Relaxed crystal structures

Si2ON2 (Cmc21), relaxed in optB86b-vdW:
{"group": "Cmc2_1", "cell": {"a": 8.927, "b": 5.503, "c": 4.871}, "sites": [["Si", "8b", 0.1757, 0.1529, 0], ["O", "4a", 0, 0.2223, 0.0582], ["N", "8b", 0.2148, 0.1251, 0.6535]]}

Hf6ON (R-3), relaxed in optB86b-vdW:
{"group": "R-3", "cell": {"a": 5.539, "c": 15.414}, "sites": [["Hf", "18f", 0.0038, 0.3421, 0.2496], ["O", "3a", 0, 0, 0], ["N", "3b", 0, 0, 0.5]]}

Hf2ON (P-3m1), relaxed in optB86b-vdW:
{"group": "P-3m1", "cell": {"a": 3.088, "c": 5.659}, "sites": [["Hf", "2d", "1/3", "2/3", 0.2599], ["O", "1a", 0, 0, 0], ["N", "1b", 0, 0, 0.5]]}

Zr4ON3 (Cmmm), relaxed in optB86b-vdW:
{"group": "Cmmm", "cell": {"a": 6.47, "b": 9.162, "c": 3.242}, "sites": [["Zr", "4g", 0.2367, 0, 0], ["Zr", "4j", 0, 0.2428, 0.5], ["O", "2c", 0.5, 0, 0.5], ["N", "2d", 0, 0, 0.5], ["N", "4e", 0.25, 0.25, 0]]}

Zr4ON3 (Pm-3m), relaxed in optB86b-vdW:
{"group": "Pm-3m", "cell": {"a": 4.572}, "sites": [["Zr", "1b", 0.5, 0.5, 0.5], ["Zr", "3d", 0.5, 0, 0], ["O", "1a", 0, 0, 0], ["N", "3c", 0, 0.5, 0.5]]}

Hf2ON (R-3m), relaxed in optB86b-vdW:
{"group": "R-3m", "cell": {"a": 3.223, "c": 15.577}, "sites": [["Hf", "6c", 0, 0, 0.2438], ["O", "3a", 0, 0, 0], ["N", "3b", 0, 0, 0.5]]}

NOBr (Pnma), relaxed in optB86b-vdW:
{"group": "Pnma", "cell": {"a": 7.96, "b": 4.874, "c": 6.353}, "sites": [["Br", "4c", 0.1681, 0.25, 0.879], ["N", "4c", -0.0137, 0.25, 0.1985], ["O", "4c", 0.0596, 0.25, 0.3509]]}
